Relaxed crystal structures

MgMnF6 (R-3), relaxed in r2SCAN:
{"group": "R-3", "cell": {"a": 4.966, "c": 13.154}, "sites": [["Mg", "3a", 0, 0, 0], ["Mn", "3b", 0, 0, 0.5], ["F", "18f", 0.0411, 0.3149, 0.5794]]}

CoPtF6 (R-3), relaxed in r2SCAN:
{"group": "R-3", "cell": {"a": 4.988, "c": 13.655}, "sites": [["Co", "3a", 0, 0, 0], ["Pt", "3b", 0, 0, 0.5], ["F", "18f", 0.0173, 0.3295, 0.5823]]}

CoGeF6 (R-3), relaxed in r2SCAN:
{"group": "R-3", "cell": {"a": 4.981, "c": 13.201}, "sites": [["Co", "3a", 0, 0, 0], ["Ge", "3b", 0, 0, 0.5], ["F", "18f", 0.0279, 0.3088, 0.5787]]}

CdNiF6 (R-3), relaxed in r2SCAN:
{"group": "R-3", "cell": {"a": 4.961, "c": 13.799}, "sites": [["Cd", "3a", 0, 0, 0], ["Ni", "3b", 0, 0, 0.5], ["F", "18f", -0.0192, 0.2816, 0.5747]]}

HgNiF6 (R-3), relaxed in r2SCAN:
{"group": "R-3", "cell": {"a": 4.997, "c": 13.958}, "sites": [["Hg", "3a", 0, 0, 0], ["Ni", "3b", 0, 0, 0.5], ["F", "18f", -0.0303, 0.2739, 0.5738]]}

CoPtF6 (R-3), relaxed in HSE06:
{"group": "R-3", "cell": {"a": 5.149, "c": 13.624}, "sites": [["Co", "3a", 0, 0, 0], ["Pt", "3b", 0, 0, 0.5], ["F", "18f", 0.0318, 0.3223, 0.5815]]}
